Relaxed structures: Zn0.1875Cd0.8125Se/Cd0.5Mg0.5S on InP(001)

Each layer is strained to the substrate's lattice, and an alloy is one quasirandom cell.

A superlattice of the two layers (Cd32Mg12S24Se24Zn4), relaxed in r2SCAN:
96
Lattice="8.3226 0 0 0 8.3226 0 0 0 35.3382" pbc="T T T"
Cd 8.312 4.17 0.701
Zn 8.305 8.305 0.716
Cd 4.168 4.176 0.798
Cd 4.163 8.311 0.799
Se 1.934 8.31 2.215
Se 6.377 8.319 2.239
Se 2.043 4.168 2.329
Se 6.277 4.161 2.35
Cd 1.989 2.043 3.873
Cd 6.33 2.045 3.9
Cd 1.989 6.275 3.895
Cd 6.331 6.275 3.904
Se 4.153 2.072 5.366
Se 4.157 6.25 5.375
Se 0.007 2.079 5.626
Se 0.002 6.243 5.635
Zn 0.003 0.003 6.972
Cd 4.161 0.003 6.973
Zn 0.003 4.159 6.984
Cd 4.16 4.158 6.97
Se 1.968 0.001 8.422
Se 6.357 0.001 8.419
Se 1.965 4.162 8.449
Se 6.36 4.162 8.446
Cd 2.004 2.066 10.049
Cd 6.322 2.066 10.047
Cd 2.004 6.259 10.05
Cd 6.322 6.259 10.048
Se 4.163 2.077 11.546
Se 4.163 6.247 11.549
Se 0.002 1.972 11.761
Se 0.002 6.356 11.765
Cd 4.158 4.16 13.145
Zn 0.009 0.006 13.232
Cd 4.163 0.003 13.169
Cd 0.003 4.163 13.225
Se 1.993 0.011 14.682
Se 6.339 0.003 14.672
Se 2.11 4.156 14.787
Se 6.212 4.16 14.777
Cd 6.241 2.049 16.338
Cd 2.086 6.276 16.335
Cd 6.241 6.275 16.331
Cd 2.084 2.052 16.361
Se 0 6.188 17.933
Se 4.173 2.062 17.972
Se 8.314 2.129 17.956
Se 4.165 6.269 17.952
Mg 4.176 4.173 19.413
Mg 8.313 4.168 19.479
Mg 4.172 8.319 19.458
Cd 8.305 8.311 19.479
S 2.098 4.161 20.733
S 6.228 4.227 20.783
S 2.149 8.322 20.826
S 6.167 8.268 20.875
Cd 2.107 2.106 22.24
Cd 6.216 2.111 22.221
Cd 2.112 6.215 22.247
Mg 6.224 6.224 22.22
S 8.26 6.24 23.576
S 4.166 2.14 23.727
S 8.318 2.085 23.651
S 4.239 6.171 23.65
Mg 4.178 4.179 25.066
Cd 8.299 4.186 25.084
Cd 4.184 8.294 25.065
Cd 8.304 8.3 25.073
S 2.146 4.234 26.419
S 6.168 4.163 26.485
S 2.085 8.262 26.504
S 6.241 8.317 26.569
Cd 2.113 2.115 27.841
Mg 6.221 2.105 27.82
Mg 2.104 6.218 27.846
Mg 6.218 6.213 27.832
S 8.318 6.151 29.093
S 8.257 2.16 29.166
S 4.165 6.22 29.186
S 4.239 2.103 29.259
Mg 8.304 4.179 30.542
Mg 4.181 8.304 30.493
Cd 8.292 8.296 30.472
Mg 4.186 4.183 30.575
S 2.065 4.166 31.831
S 2.13 8.317 31.807
S 6.265 4.237 31.911
S 6.181 8.247 31.89
Cd 2.062 2.064 33.272
Cd 6.251 2.067 33.265
Cd 2.067 6.258 33.294
Mg 6.253 6.26 33.307
S 4.157 2.086 34.699
S 4.216 6.24 34.655
S 8.267 6.364 34.709
S 8.317 1.95 34.753
